Relaxed surfaces of Tl2Cd23Be5S30 (P1)

Miller indices refer to the conventional cell with roughly a = 9.0 Å, b = 10.7 Å, c = 15.7 Å, alpha = 104.5°, beta = 73.3°, gamma = 90.0°. A slab's termination, or an adsorbate's site, needn't be the most stable one. Unless it was free, the lattice is the bulk crystal's, which may come from another functional.

A (11-1) slab (10 Be, 46 Cd, 60 S and 4 Tl atoms), relaxed in r2SCAN with the first 40 atoms held:
120
Lattice="13.8877 0 0 2.1799 16.545 0 0 0 25.1216" pbc="T T F"
S 9.339 4.283 10.801
S 2.242 4.089 11.287
Cd 6.98 0.125 11.513
Cd 11.52 3.209 11.493
Cd 2.317 6.579 11.508
Cd 4.629 13.256 11.459
Cd 11.501 13.419 11.475
S 2.237 14.099 11.526
S 9.087 14.107 11.451
Cd 4.637 3.226 11.555
Cd 9.162 6.664 11.587
S 13.754 7.353 11.57
S 6.862 7.792 11.614
Be 6.868 9.942 11.558
Tl 13.816 9.878 11.579
S 4.861 10.695 11.579
S 11.463 10.831 11.623
Cd 13.892 0.122 11.692
S 4.514 0.687 11.804
S 11.398 0.662 11.792
S 7.858 10.694 13.317
Tl 8.555 3.248 13.448
Cd 1.265 3.322 13.527
Cd 7.914 13.251 13.498
S 12.703 14.311 13.526
S 5.643 14.415 13.542
Be 3.505 0.036 13.581
S 8.388 0.346 13.572
S 12.694 4.02 13.615
S 5.793 4.133 13.584
Cd 3.582 9.82 13.616
Cd 10.212 9.784 13.624
S 15.072 10.763 13.606
Cd 15.007 13.318 13.644
Be 12.596 16.457 13.561
S 1.492 0.766 13.679
Cd 5.803 6.628 13.671
S 3.318 7.319 13.671
Cd 12.679 6.533 13.782
S 10.236 7.26 13.859
Tl 0.512 0.304 6.809
S 6.756 7.459 7.233
S 13.712 7.465 7.207
S 11.56 0.677 7.265
S 4.602 0.687 7.421
S 4.503 11.125 7.372
S 11.374 11.16 7.437
S 2.613 13.959 7.359
S 9.487 13.942 7.456
S 9.043 3.966 7.567
S 2.075 3.89 7.736
Cd 13.422 9.831 7.809
Cd 11.33 2.983 7.916
Cd 1.9 6.329 7.914
Cd 8.858 6.397 7.903
Cd 6.51 9.811 7.891
Cd 4.375 3.044 8.045
Be 4.275 13.069 7.965
Be 11.233 13.106 8.04
Cd 9.003 16.316 7.953
S 5.595 14.016 9.248
Be 8.07 3.324 9.3
Cd 12.693 6.502 9.308
Cd 7.983 13.174 9.336
Cd 15.077 13.464 9.272
S 12.574 14.023 9.277
Cd 10.523 0.054 9.407
Cd 3.553 10.082 9.449
Cd 10.293 10.084 9.425
Cd 3.322 0.043 9.538
S 8.157 1.207 9.546
Be 1.189 3.249 9.543
S 13.006 4.008 9.543
Cd 5.863 6.675 9.481
S 3.459 7.525 9.465
S 10.402 7.551 9.507
S 14.993 10.821 9.529
S 1.074 1.164 9.644
S 6.081 4.1 9.564
S 7.874 10.663 9.82
S 4.564 0.744 15.318
S 11.487 0.7 15.26
S 2.357 4.507 15.509
Be 2.358 6.67 15.544
S 7.242 7.368 15.628
S 14.185 7.382 15.637
S 11.498 10.64 15.617
S 4.69 10.834 15.598
Cd 11.542 13.208 15.592
S 9.12 13.825 15.644
Cd 4.6 3.257 15.691
S 9.296 4.395 15.675
Be 9.231 6.606 15.651
Cd 7.078 10.016 15.702
Cd 9.089 16.317 15.683
Cd 2.227 16.51 15.698
Cd 11.604 3.182 15.793
Cd 13.892 9.926 15.78
Cd 4.774 13.376 15.757
S 2.195 13.951 15.834
Cd 12.49 6.299 17.145
Cd 5.523 6.363 17.14
Be 14.747 13.02 17.073
Cd 12.407 16.118 17.116
Cd 7.804 3.045 17.239
Cd 1.003 3.247 17.171
Cd 3.082 9.807 17.182
Cd 5.388 16.313 17.241
S 3.254 7.338 17.303
Cd 9.96 9.566 17.304
S 10.181 7.1 17.419
S 12.955 13.786 17.637
S 8.102 0.668 17.743
S 14.948 11.094 17.736
S 1.089 0.893 17.801
S 5.64 4.008 17.867
S 12.654 3.983 17.915
S 5.698 14.034 17.944
S 7.901 10.594 17.956
Tl 8.409 13.379 18.49

A (11-1) slab (10 Be, 46 Cd, 60 S and 4 Tl atoms), relaxed in r2SCAN with the first 40 atoms held:
120
Lattice="13.8877 0 0 2.1799 16.545 0 0 0 25.1216" pbc="T T F"
S 9.339 4.283 10.801
S 2.242 4.089 11.287
Cd 6.98 0.125 11.513
Cd 11.52 3.209 11.493
Cd 2.317 6.579 11.508
Cd 4.629 13.256 11.459
Cd 11.501 13.419 11.475
S 2.237 14.099 11.526
S 9.087 14.107 11.451
Cd 4.637 3.226 11.555
Cd 9.162 6.664 11.587
S 13.754 7.353 11.57
S 6.862 7.792 11.614
Be 6.868 9.942 11.558
Tl 13.816 9.878 11.579
S 4.861 10.695 11.579
S 11.463 10.831 11.623
Cd 13.892 0.122 11.692
S 4.514 0.687 11.804
S 11.398 0.662 11.792
S 7.858 10.694 13.317
Tl 8.555 3.248 13.448
Cd 1.265 3.322 13.527
Cd 7.914 13.251 13.498
S 12.703 14.311 13.526
S 5.643 14.415 13.542
Be 3.505 0.036 13.581
S 8.388 0.346 13.572
S 12.694 4.02 13.615
S 5.793 4.133 13.584
Cd 3.582 9.82 13.616
Cd 10.212 9.784 13.624
S 15.072 10.763 13.606
Cd 15.007 13.318 13.644
Be 12.596 16.457 13.561
S 1.492 0.766 13.679
Cd 5.803 6.628 13.671
S 3.318 7.319 13.671
Cd 12.679 6.533 13.782
S 10.236 7.26 13.859
Tl 0.475 0.272 6.878
S 6.759 7.456 7.237
S 13.71 7.461 7.208
S 11.555 0.69 7.273
S 4.6 0.69 7.417
S 4.506 11.125 7.376
S 11.372 11.16 7.44
S 2.605 13.94 7.361
S 9.017 3.95 7.527
S 9.485 13.943 7.457
S 2.077 3.888 7.733
Cd 13.415 9.825 7.809
Cd 11.303 3.005 7.918
Cd 1.899 6.327 7.913
Cd 8.859 6.377 7.903
Cd 6.515 9.806 7.894
Cd 4.381 3.049 8.045
Be 4.281 13.064 7.97
Be 11.23 13.106 8.04
Cd 9.002 16.319 7.95
S 5.593 14.019 9.247
Be 8.082 3.336 9.296
Cd 12.69 6.5 9.312
Cd 7.984 13.173 9.339
Cd 15.068 13.448 9.286
S 12.572 14.027 9.274
Cd 10.513 0.058 9.418
Cd 3.555 10.075 9.45
Cd 10.293 10.077 9.427
Cd 3.338 0.048 9.54
S 8.155 1.208 9.543
Be 1.189 3.256 9.541
S 13.005 4.004 9.536
Cd 5.865 6.673 9.484
S 3.46 7.522 9.463
S 10.399 7.546 9.5
S 14.994 10.814 9.525
S 1.082 1.165 9.649
S 6.083 4.1 9.565
S 7.875 10.664 9.822
S 4.566 0.745 15.313
S 11.484 0.711 15.259
S 2.353 4.509 15.508
Be 2.355 6.671 15.543
S 7.24 7.368 15.636
S 14.184 7.386 15.635
S 11.499 10.657 15.608
S 4.689 10.836 15.6
Cd 11.539 13.223 15.592
S 9.11 13.825 15.65
Cd 4.601 3.263 15.683
S 9.294 4.41 15.712
Be 9.238 6.602 15.67
Cd 7.073 10.002 15.694
Cd 4.762 13.377 15.749
Cd 9.1 16.324 15.67
Cd 2.215 16.522 15.698
Cd 11.589 3.199 15.795
Cd 13.887 9.926 15.779
S 2.19 13.96 15.834
Cd 5.518 6.356 17.14
Be 14.743 13.026 17.073
Cd 12.403 16.131 17.117
Cd 7.801 3.054 17.249
Cd 0.997 3.257 17.169
Cd 12.489 6.309 17.152
Cd 3.076 9.808 17.18
Cd 5.384 16.331 17.228
S 3.251 7.34 17.3
Cd 9.967 9.593 17.301
S 10.193 7.136 17.43
S 12.954 13.797 17.636
S 8.094 0.67 17.744
S 14.944 11.099 17.732
S 1.084 0.9 17.798
S 5.624 4.003 17.869
S 12.654 3.993 17.918
S 5.669 14.046 17.948
S 7.892 10.6 17.952
Tl 8.359 13.367 18.448

A (11-1) slab (10 Be, 46 Cd, 60 S and 4 Tl atoms), relaxed in r2SCAN with the first 41 atoms held:
120
Lattice="13.8877 0 0 2.1799 16.545 0 0 0 25.1915" pbc="T T F"
S 13.656 7.381 11.333
Cd 7.062 0.009 11.542
Cd 13.712 9.938 11.514
S 4.613 10.998 11.541
Tl 2.644 16.481 11.464
S 4.604 0.708 11.631
S 11.591 0.82 11.599
Cd 2.122 6.471 11.64
Cd 9.379 6.507 11.632
S 6.981 7.45 11.622
S 11.44 11.102 11.557
Be 4.505 13.144 11.576
Be 11.482 13.268 11.596
S 2.477 13.578 11.587
Cd 11.601 3.315 11.687
S 9.116 4.006 11.686
Cd 6.917 10.006 11.659
S 9.469 13.998 11.695
Cd 4.589 3.22 11.798
S 2.146 3.948 11.874
S 5.514 13.98 13.317
S 12.507 14.016 13.352
Be 8.141 3.376 13.501
Cd 12.677 6.482 13.523
Cd 10.358 0.059 13.646
S 8.059 1.204 13.594
S 3.456 7.457 13.565
Cd 3.589 9.992 13.621
Cd 10.315 10.097 13.581
S 14.992 10.681 13.621
Cd 7.92 13.195 13.551
Cd 14.918 13.285 13.579
Be 1.181 3.313 13.741
S 6.078 4.049 13.678
S 13.038 4 13.693
S 10.416 7.582 13.665
Cd 5.53 16.543 13.744
Cd 5.837 6.57 13.762
S 1.179 1.257 13.944
S 7.864 10.657 13.919
S 9.339 4.283 14.934
S 4.409 10.843 7.228
S 11.279 10.788 7.196
S 9.268 4.014 7.308
S 2.269 4.135 7.322
S 6.965 7.438 7.407
S 4.948 0.545 7.472
S 11.838 0.679 7.515
S 2.032 14.436 7.488
S 9.003 14.371 7.521
S 13.482 7.186 7.69
Cd 4.29 2.868 7.817
Cd 13.344 9.631 7.836
Cd 9.194 6.362 7.944
Cd 6.551 9.877 7.879
Be 15.839 16.428 7.947
Cd 11.469 3.064 7.983
Cd 1.91 6.435 7.97
Cd 11.072 13.116 7.997
Cd 4.11 13.207 7.958
Be 8.881 16.318 8.077
S 1.314 0.963 8.619
S 8.039 0.703 9.302
Cd 8.153 3.243 9.444
Cd 10.445 9.975 9.443
S 14.892 10.76 9.416
Cd 1.128 3.325 9.51
Tl 5.804 6.591 9.495
Be 12.685 6.617 9.543
Cd 3.436 10.122 9.453
Cd 14.929 13.331 9.524
Cd 5.627 16.45 9.462
Cd 12.667 16.479 9.514
S 5.712 4.065 9.594
S 10.681 7.418 9.626
S 3.427 7.538 9.633
S 8.077 10.833 9.576
Cd 8.035 13.406 9.641
S 12.712 4.466 9.659
S 5.548 13.932 9.879
S 12.493 13.956 9.873
S 2.35 4.139 15.351
S 9.098 14.229 15.541
Cd 4.63 13.334 15.626
Cd 11.477 13.474 15.638
S 2.228 14.107 15.617
Cd 11.5 3.207 15.668
Cd 9.112 6.633 15.709
S 13.821 7.389 15.676
S 6.845 7.824 15.73
Be 6.85 9.982 15.731
S 4.85 10.768 15.665
Cd 7.086 0.273 15.825
Cd 4.776 3.272 15.834
Cd 2.393 6.619 15.76
Tl 13.835 9.926 15.794
S 11.465 10.875 15.765
Cd 0.085 0.09 15.935
S 11.482 0.65 15.856
S 4.559 0.714 15.879
Cd 1.068 2.984 17.154
Cd 7.616 13.141 17.196
Be 5.437 16.371 17.19
Be 12.312 16.362 17.18
Cd 9.865 9.622 17.275
Cd 3.301 9.77 17.317
Cd 14.565 13.238 17.34
Cd 12.324 6.221 17.36
Cd 5.504 6.444 17.414
S 7.671 10.683 17.519
S 5.561 14.399 17.709
S 8.497 0.751 17.765
S 12.718 3.867 17.814
S 12.474 14.398 17.757
S 1.564 0.681 17.908
S 5.894 4.118 17.856
S 10.189 7.289 17.922
S 14.968 10.822 17.878
S 3.29 7.426 17.963
Tl 8.753 3.613 18.055

A (001) slab (5 Be, 23 Cd, 30 S and 2 Tl atoms), relaxed in r2SCAN with the first 21 atoms held:
60
Lattice="9.0557 0 0 0.1651 10.6689 0 0 0 28.4508" pbc="T T F"
S 8.511 8.331 11.469
S 9.096 4.384 12.214
Cd 8.288 1.975 12.264
Cd 3.65 7.556 12.299
S 4.753 9.825 12.277
S 5.523 5.996 13.133
S 0.865 0.271 13.21
Tl 4.634 3.621 13.321
Be 0.2 8.959 13.386
S 1.774 7.659 14.039
S 6.518 2.128 14.138
Cd 0.92 5.29 14.417
Cd 5.681 10.467 14.528
S 7.683 8.945 14.86
S 2.763 3.592 15.022
Cd 1.887 1.196 15.373
Cd 6.525 6.747 15.363
S 8.283 5.213 16.291
Cd 2.779 8.194 16.349
S 3.961 10.498 16.375
Cd 7.341 2.863 16.484
S 4.49 2.199 7.014
S 9.035 7.615 7.136
Cd 3.864 0.107 7.94
Cd 8.43 5.466 7.908
S 0.709 3.396 8.32
S 5.354 8.73 8.471
Cd 5.483 2.991 9.034
Be 0.134 1.641 9.084
S 1.533 0.123 9.204
Be 4.734 6.967 9.168
Cd 0.914 8.337 9.218
S 6.141 5.454 9.272
S 7.375 1.389 10.008
S 2.895 6.727 10.054
Cd 1.868 4.391 10.293
Cd 6.628 9.679 10.393
S 3.745 2.832 11.117
Cd 2.662 0.516 11.402
Cd 7.411 6.059 11.359
S 4.659 6.628 17.056
S 0.075 1.227 17.183
Cd 8.35 9.545 17.189
Cd 3.655 4.319 17.332
S 0.951 7.883 18.116
S 5.405 2.57 18.158
Be 0.099 5.846 18.19
Be 4.512 0.507 18.253
S 6.211 9.669 18.694
S 1.647 4.526 18.831
Cd 1.237 2.072 19.32
Cd 5.564 7.132 19.42
S 3.161 0.555 19.819
Cd 7.056 3.652 19.802
S 7.768 5.974 19.784
Cd 2.632 8.846 19.817
Cd 7.188 0.388 20.195
S 8.436 2.085 21.206
S 3.841 7.244 21.186
Tl 1.666 5.449 21.583

A (102) slab (10 Be, 46 Cd, 60 S and 4 Tl atoms), relaxed in r2SCAN with the first 42 atoms held:
120
Lattice="10.6702 0 0 -4.1609 19.886 0 0 0 27.3813" pbc="T T F"
S 0.12 9.963 11.269
Cd -0.169 7.422 11.625
S 2.089 16.493 11.632
Cd 8.384 0.865 11.748
Cd 1.963 13.914 11.65
S 2.19 6.562 12.112
S 0.073 0.054 12.215
S 4.384 13.352 12.18
Cd 4.438 10.83 12.303
Cd 2.231 4.026 12.441
Cd 6.707 17.433 12.419
S 4.585 3.056 12.84
S 6.667 9.833 12.817
S -1.747 16.299 12.899
Be 4.636 0.923 13.049
Be 6.773 7.692 13.035
Be -1.709 14.149 13.045
Tl 9.386 4.55 13.393
S 6.652 0.266 13.492
S 8.784 7.434 13.48
S 0.285 13.475 13.509
Cd 0.519 10.925 13.557
Cd 2.836 17.656 13.824
S 2.856 9.999 14.151
Cd 3.055 7.42 14.317
Cd 5.304 14.374 14.315
S 5.2 16.898 14.356
Cd 0.925 0.918 14.485
S 1.09 3.401 14.598
S 5.519 6.901 14.628
S 3.393 0.239 14.656
S 7.686 13.54 14.656
Cd 7.612 10.987 14.843
Cd 5.324 4.32 14.933
Cd -1.128 17.627 15.003
S 7.645 3.565 15.496
S -0.773 10.243 15.609
S 1.206 16.876 15.566
Cd -0.83 7.67 15.749
Cd 1.225 14.371 15.72
Cd 7.648 1.071 15.76
S 3.634 13.542 16.095
S 2.785 16.174 7.272
S 9.627 3.325 7.463
S 0.649 10.018 7.775
S 3.251 6.6 7.965
S 5.462 13.034 7.998
Cd 3.155 13.869 8.045
S -2.963 19.736 8
Cd 9.685 0.916 8.15
Cd 7.341 3.371 8.147
Cd 1.012 7.717 8.154
S 7.6 9.796 8.684
S -0.771 16.44 8.724
S 5.036 3.171 8.8
Cd 2.743 4.433 8.8
Cd 5.317 10.704 8.799
Cd -3.029 17.388 8.771
S -0.762 6.183 9.406
Tl 3.343 17.051 9.449
S 3.557 19.709 9.357
Be -0.742 4.034 9.484
Cd 7.795 7.539 9.535
S 1.354 12.805 9.466
Cd -0.775 14.117 9.514
Cd 5.479 0.866 9.641
Be 1.291 10.608 9.563
S 3.368 9.986 10.139
S 1.145 3.269 10.206
S 5.823 16.499 10.189
Cd 1.619 0.726 10.334
Cd 3.757 7.497 10.315
Cd 5.99 13.923 10.288
S 8.333 3.218 10.687
Cd 8.349 10.646 10.973
Cd -0.274 17.247 11.081
Cd 6.048 4.22 11.188
S 6.079 6.735 11.184
S -2.383 13.24 11.198
S -0.273 19.853 11.251
S 5.76 19.847 16.107
S 1.475 6.567 16.159
Be 5.77 17.72 16.318
Be 1.61 4.393 16.351
Tl 3.585 11.032 16.399
S 6.021 10.259 16.716
S -2.865 17.034 16.71
S 3.623 3.83 16.776
Cd 3.685 1.294 17.05
Cd 6.038 7.726 17.06
Cd -2.552 14.519 17.075
S 6.074 0.555 17.667
Cd 8.46 4.333 17.736
S 0.275 3.555 17.839
S 8.44 7.005 17.767
S -0.15 13.8 17.76
Cd 2.254 17.905 17.751
Cd 0.002 11.237 17.94
S 4.593 17.072 17.88
Cd 2.306 7.862 18.322
S 2.327 10.388 18.411
Cd 4.398 14.564 18.388
Cd 10.475 0.717 18.575
Cd -1.45 18.041 18.569
Cd 5.046 4.7 18.676
Cd 7.141 11.39 18.694
S 2.262 0.516 18.952
S 4.593 7.096 18.992
S 6.709 13.754 18.978
Be 7.213 1.503 19.141
Be -1.248 8.224 19.124
Be 0.99 14.959 19.091
Cd 0.371 5.378 19.311
S 0.558 16.921 19.421
S 6.972 3.499 19.571
S -1.613 10.144 19.566
S 2.578 14.285 20.032
S 8.609 0.515 20.082
S 0.406 7.563 20.133
Tl 3.335 16.99 20.974

A (01-1) slab (10 Be, 46 Cd, 60 S and 4 Tl atoms), relaxed in r2SCAN with the first 61 atoms held:
120
Lattice="9.0557 0 0 4.3988 16.0251 0 0 0 32.865" pbc="T T F"
S 5.43 7.684 11.473
Cd 2.686 3.843 12.12
Cd 11.658 14.533 12.157
Cd 7.287 9.287 12.276
S 10.737 6.164 12.603
S 6.153 11.528 12.617
S 6.283 0.832 12.658
Cd 8.234 2.439 12.971
Cd 8.133 13.148 13.116
Cd 3.557 7.786 13.239
S 2.847 10.198 13.324
S 7.59 4.88 13.426
S 7.451 15.589 13.44
Be 4.467 11.452 13.992
Be 4.66 0.84 14.06
Be 9.163 6.211 14.057
S 3.868 2.853 14.201
S 3.788 13.508 14.2
S 8.418 8.215 14.29
Cd 5.588 4.543 14.947
Cd 5.469 15.257 15.005
S 9.194 1.617 15.146
Cd 10.06 10.038 15.121
S 4.66 6.856 15.308
S 9.094 12.334 15.281
S 5 10.508 15.762
Cd 1.959 3.19 15.862
S 9.993 5.541 15.929
Cd 10.988 13.838 15.946
S 5.463 0.163 15.953
Cd 6.515 8.514 15.979
Cd 7.413 1.482 16.909
Cd 2.714 7.119 16.886
S 6.59 3.92 17.226
Tl 6.912 12.238 17.192
S 6.04 15.004 17.43
S 10.746 9.334 17.487
Cd 3.806 0.107 17.863
Cd 8.36 5.686 17.873
Cd 3.678 10.935 17.874
S 2.835 2.504 18.184
S 12.082 13.393 18.235
S 7.58 8.061 18.288
Tl 4.706 4.036 18.924
Be 4.576 14.751 18.877
Be 9.227 9.326 19
S 8.355 0.672 19.124
S 3.816 6.393 19.107
S 8.613 11.271 19.332
Cd 0.992 2.341 19.98
Cd 5.698 7.933 20.004
Cd 10.22 13.07 19.953
S 9.168 4.721 20.081
S 4.657 10.222 20.127
S 9.136 15.398 20.108
S 5.412 13.994 20.741
Cd 1.922 6.309 20.843
Cd 6.627 11.699 20.82
Cd 6.597 0.872 20.906
S 9.965 8.596 20.862
S 5.595 3.211 21.159
S 7.5 8.529 6.612
Tl 1.817 0.085 7.397
Cd 8.861 6.773 7.534
S 1.35 2.847 7.63
S 10.374 14.04 7.636
S 2.29 6.832 8.141
Cd 7.996 10.241 8.255
Cd 11.719 12.251 8.285
Tl 5.043 7.856 8.514
S 7.304 1.982 8.593
Cd 2.886 4.437 8.568
S 7.416 12.601 8.554
Cd 12.007 15.628 8.653
Be 9.028 3.034 9.151
Be 8.939 13.867 9.28
S 8.327 5.112 9.416
S 3.83 10.566 9.411
S 8.232 15.856 9.471
Cd 5.606 12.265 10.247
Cd 5.474 1.614 10.29
Cd 10.032 6.876 10.342
S 4.534 3.982 10.412
S 9.027 9.233 10.406
S 4.474 14.59 10.406
S 0.845 2.412 11.106
Cd 10.904 10.767 11.092
S 9.809 13.105 11.142
Cd 1.993 0.142 11.151
Cd 6.52 5.472 11.153
Cd 11.811 10.083 21.811
Cd 7.24 15.413 21.796
Cd 7.438 4.814 21.931
S 1.827 1.705 22.251
S 6.329 7.077 22.261
S 10.847 12.403 22.288
Cd 12.832 13.916 22.82
Cd 8.274 8.622 22.898
S 3.143 5.72 23.016
S 7.757 0.369 23.104
Cd 3.693 3.218 23.075
S 7.649 11.103 23.082
Be 9.358 1.711 23.812
Be 4.749 7.055 23.778
Be 9.265 12.428 23.797
S 3.906 9.097 23.897
S 8.403 14.459 23.891
S 8.538 3.778 23.99
Cd 5.587 0.336 24.342
Cd 5.47 11.029 24.296
Cd 10.087 5.745 24.351
S 9.135 7.838 25.133
Cd 10.781 9.698 25.123
S 4.575 13.15 25.087
Cd 6.215 15.006 25.123
S 4.688 2.424 25.227
Cd 6.305 4.312 25.15
S 1.092 1.222 25.592
S 5.477 6.527 25.57
S 10.045 11.937 25.587
